Relaxed structures: F-43m CdSe(110) on R-3 CaSnO3(01-12)

4 cells of CdSe(110) on 3 of CaSnO3(01-12), with [001] along [01-1-1]; the film is strained by −1.9% and −4.5% in the plane and +3.1% along its normal. The learned potential PET-MAD placed the film on the substrate, for up to three pairs of terminations. DFT then relaxed up to 6 Å on each side of the interface, with the rest of the substrate held and the rest of the film rigid, and the same atoms of each slab alone.

The interface (30 Ca, 44 Cd, 90 O, 44 Se and 30 Sn atoms), relaxed in r2SCAN+rVV10:
238
Lattice="0 5.9958 0 -16.5107 0 0 0 0 57.6" pbc="T T F"
O -15.893 4.533 7.09
O -10.389 4.533 7.09
O -4.886 4.533 7.09
O -14.823 1.416 7.365
O -9.319 1.416 7.365
O -3.816 1.416 7.365
Ca -13.906 3.558 7.37
Ca -8.402 3.558 7.37
Ca -2.899 3.558 7.37
Sn -16.467 0.306 7.74
Sn -10.964 0.306 7.74
Sn -5.46 0.306 7.74
O -12.169 1.908 8.165
O -6.665 1.908 8.165
O -1.162 1.908 8.165
O -12.708 5.287 8.423
O -7.205 5.287 8.423
O -1.701 5.287 8.423
Sn -13.782 0.902 9.122
Sn -8.279 0.902 9.122
Sn -2.775 0.902 9.122
Ca -11.048 3.626 9.237
Ca -5.545 3.626 9.237
Ca -0.041 3.626 9.237
O -15.557 5.937 9.552
O -10.053 5.937 9.552
O -4.55 5.937 9.552
O -14.406 2.862 9.672
O -8.903 2.862 9.672
O -3.399 2.862 9.672
O -13.08 0.979 11.06
O -7.576 0.979 11.06
O -2.072 0.979 11.06
O -11.963 3.858 11.34
O -6.46 3.858 11.34
O -0.956 3.858 11.34
Ca -11.028 0.103 11.543
Ca -5.524 0.103 11.543
Ca -0.021 0.103 11.543
Sn -13.761 2.901 11.621
Sn -8.258 2.901 11.621
Sn -2.754 2.901 11.621
O -14.883 4.468 12.318
O -9.379 4.468 12.318
O -3.876 4.468 12.318
O -15.387 1.834 12.493
O -9.883 1.834 12.493
O -4.38 1.834 12.493
Sn -11.007 3.411 13.18
Sn -5.504 3.411 13.18
Sn 0 3.411 13.18
Ca -13.759 0.2 13.313
Ca -8.255 0.2 13.313
Ca -2.752 0.2 13.313
O -12.797 2.445 13.471
O -7.294 2.445 13.471
O -1.79 2.445 13.471
O -11.673 5.351 13.73
O -6.17 5.351 13.73
O -0.666 5.351 13.73
O -15.845 3.477 15.122
O -10.341 3.477 15.122
O -4.838 3.477 15.122
O -14.721 0.387 15.381
O -9.217 0.387 15.381
O -3.713 0.387 15.381
Ca -13.759 2.633 15.54
Ca -8.255 2.633 15.54
Ca -2.752 2.633 15.54
Sn -11.007 5.417 15.673
Sn -5.504 5.417 15.673
Sn 0 5.417 15.673
O -12.131 0.999 16.36
O -6.628 0.999 16.36
O -1.124 0.999 16.36
O -12.635 4.36 16.535
O -7.131 4.36 16.535
O -1.628 4.36 16.535
Sn -13.759 5.937 17.222
Sn -8.255 5.937 17.222
Sn -2.752 5.937 17.222
Ca -11.007 2.726 17.355
Ca -5.504 2.726 17.355
Ca 0 2.726 17.355
O -15.549 4.971 17.513
O -10.046 4.971 17.513
O -4.542 4.971 17.513
O -14.425 1.881 17.772
O -8.921 1.881 17.772
O -3.418 1.881 17.772
O -13.093 0.007 19.164
O -7.589 0.007 19.164
O -2.086 0.007 19.164
O -11.969 2.913 19.423
O -6.465 2.913 19.423
O -0.962 2.913 19.423
Ca -11.007 5.158 19.581
Ca -5.504 5.158 19.581
Ca 0 5.158 19.581
Sn -13.759 1.947 19.715
Sn -8.255 1.947 19.715
Sn -2.752 1.947 19.715
O -14.883 3.524 20.401
O -9.379 3.524 20.401
O -3.876 3.524 20.401
O -15.387 0.89 20.577
O -9.883 0.89 20.577
O -4.38 0.89 20.577
Sn -11.011 2.457 21.249
Sn -5.498 2.46 21.269
Sn -0.002 2.46 21.267
Ca -8.223 5.247 21.361
Ca -2.752 5.25 21.366
Ca -13.751 5.26 21.37
O -12.815 1.507 21.548
O -7.302 1.521 21.568
O -1.798 1.508 21.569
O -11.677 4.399 21.827
O -6.122 4.428 21.803
O -0.671 4.416 21.858
O -15.866 2.488 23.194
O -10.389 2.461 23.171
O -4.77 2.515 23.176
O -9.163 5.439 23.391
O -3.618 5.446 23.445
O -14.731 5.53 23.416
Ca -13.733 1.741 23.603
Ca -8.309 1.687 23.645
Ca -2.695 1.681 23.669
Sn -10.922 4.442 23.741
Sn -5.439 4.485 23.726
Sn -16.498 4.459 23.787
O -12.051 0.053 24.451
O -6.573 0.064 24.482
O -7.071 3.398 24.497
O -12.564 3.415 24.634
O -1.064 0.052 24.687
O -1.57 3.402 24.716
Sn -13.717 5.003 25.14
Sn -8.204 4.95 25.205
Sn -2.776 4.964 25.307
O -15.336 3.849 25.376
O -9.825 3.787 25.384
Ca -5.495 1.885 25.465
O -4.498 3.921 25.48
Ca -10.962 1.834 25.573
Ca -16.327 1.844 25.654
O -8.992 0.685 25.952
O -3.661 0.638 26.07
O -14.286 0.687 26.098
Se -7.102 4.445 27.784
Se -11.514 4.566 27.849
Cd -4.727 5.636 27.805
Se -2.738 3.962 28.002
Cd -9.28 5.991 28.073
Cd -13.727 0.037 28.208
Se -15.393 3.993 28.248
Cd -0.866 5.39 28.98
Se -5.221 1.235 30.02
Cd -7.18 3.044 30.061
Cd -11.394 3.268 30.076
Se -9.329 1.548 30.179
Cd -3.199 2.798 30.348
Se -13.261 1.405 30.358
Se -0.96 1.431 30.485
Cd -15.299 2.97 30.594
Cd -9.22 0.095 32.397
Cd -5.222 0.064 32.416
Se -7.216 4.357 32.397
Se -11.219 4.373 32.476
Se -3.184 4.36 32.465
Cd -13.245 5.976 32.535
Se -15.421 4.516 32.644
Cd -1.108 5.91 32.598
Se -13.39 1.401 34.717
Se -9.262 1.401 34.717
Se -5.135 1.401 34.717
Se -1.007 1.401 34.717
Cd -15.454 3.002 34.718
Cd -11.326 3.002 34.718
Cd -7.199 3.002 34.718
Cd -3.071 3.002 34.718
Cd -13.39 0.004 36.945
Cd -9.263 0.004 36.945
Cd -5.135 0.004 36.945
Cd -1.007 0.004 36.945
Se -15.454 4.399 36.945
Se -11.326 4.399 36.945
Se -7.199 4.399 36.945
Se -3.071 4.399 36.945
Se -13.39 1.401 39.172
Se -9.262 1.401 39.172
Se -5.135 1.401 39.172
Se -1.007 1.401 39.172
Cd -15.454 3.002 39.172
Cd -11.326 3.002 39.172
Cd -7.199 3.002 39.172
Cd -3.071 3.002 39.172
Cd -13.39 0.004 41.4
Cd -9.263 0.004 41.4
Cd -5.135 0.004 41.4
Cd -1.007 0.004 41.4
Se -15.454 4.399 41.4
Se -11.326 4.399 41.4
Se -7.199 4.399 41.4
Se -3.071 4.399 41.4
Se -13.39 1.401 43.627
Se -9.262 1.401 43.627
Se -5.135 1.401 43.627
Se -1.007 1.401 43.627
Cd -15.454 3.002 43.627
Cd -11.326 3.002 43.627
Cd -7.199 3.002 43.627
Cd -3.071 3.002 43.627
Cd -13.386 5.945 45.79
Cd -9.258 5.945 45.79
Cd -5.131 5.945 45.79
Cd -1.003 5.945 45.79
Se -15.451 4.341 45.9
Se -11.323 4.341 45.9
Se -7.196 4.341 45.9
Se -3.068 4.341 45.9
Se -13.391 1.404 47.985
Se -9.263 1.404 47.985
Se -5.135 1.404 47.985
Se -1.008 1.404 47.985
Cd -15.454 3.008 48.222
Cd -11.327 3.008 48.222
Cd -7.199 3.008 48.222
Cd -3.071 3.008 48.222
Cd -13.389 5.527 49.734
Cd -9.261 5.527 49.734
Cd -5.133 5.527 49.734
Cd -1.006 5.527 49.734
Se -15.452 4.233 50.523
Se -11.324 4.233 50.523
Se -7.196 4.233 50.523
Se -3.069 4.233 50.523

The strained slab of F-43m CdSe(110) alone (44 Cd and 44 Se atoms), relaxed in r2SCAN+rVV10:
88
Lattice="0 5.9958 0 -16.5107 0 0 0 0 35.84" pbc="T T F"
Se -15.448 4.229 6.569
Se -11.321 4.229 6.569
Se -7.193 4.229 6.569
Se -3.065 4.229 6.569
Cd -13.385 5.526 7.355
Cd -9.257 5.526 7.355
Cd -5.129 5.526 7.355
Cd -1.002 5.526 7.354
Cd -15.449 3.011 8.874
Cd -11.322 3.011 8.874
Cd -7.194 3.011 8.874
Cd -3.066 3.011 8.874
Se -13.386 1.405 9.103
Se -9.259 1.405 9.103
Se -5.131 1.405 9.103
Se -1.004 1.405 9.103
Se -15.451 4.344 11.196
Se -11.323 4.344 11.196
Se -7.195 4.344 11.196
Se -3.068 4.344 11.196
Cd -13.386 5.948 11.297
Cd -9.258 5.948 11.297
Cd -5.131 5.948 11.297
Cd -1.003 5.948 11.297
Se -13.391 1.401 13.465
Se -9.263 1.401 13.465
Se -5.136 1.401 13.465
Se -1.008 1.401 13.465
Cd -15.455 3.002 13.465
Cd -11.327 3.002 13.465
Cd -7.2 3.002 13.465
Cd -3.072 3.002 13.465
Cd -13.391 0.004 15.693
Cd -9.264 0.004 15.693
Cd -5.136 0.004 15.693
Cd -1.008 0.004 15.693
Se -15.455 4.399 15.693
Se -11.327 4.399 15.693
Se -7.199 4.399 15.693
Se -3.072 4.399 15.693
Se -13.391 1.401 17.92
Se -9.263 1.401 17.92
Se -5.136 1.401 17.92
Se -1.008 1.401 17.92
Cd -15.455 3.002 17.92
Cd -11.327 3.002 17.92
Cd -7.2 3.002 17.92
Cd -3.072 3.002 17.92
Cd -13.391 0.004 20.148
Cd -9.264 0.004 20.148
Cd -5.136 0.004 20.148
Cd -1.008 0.004 20.148
Se -15.455 4.399 20.147
Se -11.327 4.399 20.147
Se -7.199 4.399 20.147
Se -3.072 4.399 20.147
Se -13.391 1.401 22.375
Se -9.263 1.401 22.375
Se -5.136 1.401 22.375
Se -1.008 1.401 22.375
Cd -15.455 3.002 22.375
Cd -11.327 3.002 22.375
Cd -7.2 3.002 22.375
Cd -3.072 3.002 22.375
Cd -13.387 5.944 24.538
Cd -9.259 5.944 24.538
Cd -5.131 5.944 24.538
Cd -1.004 5.944 24.538
Se -15.452 4.341 24.648
Se -11.324 4.341 24.648
Se -7.196 4.341 24.648
Se -3.069 4.341 24.648
Se -13.392 1.404 26.733
Se -9.264 1.404 26.733
Se -5.136 1.404 26.733
Se -1.009 1.404 26.733
Cd -15.455 3.007 26.969
Cd -11.328 3.007 26.969
Cd -7.2 3.007 26.969
Cd -3.072 3.007 26.969
Cd -13.39 5.527 28.481
Cd -9.262 5.527 28.481
Cd -5.134 5.527 28.481
Cd -1.006 5.527 28.481
Se -15.453 4.232 29.271
Se -11.325 4.232 29.271
Se -7.197 4.232 29.271
Se -3.07 4.232 29.271
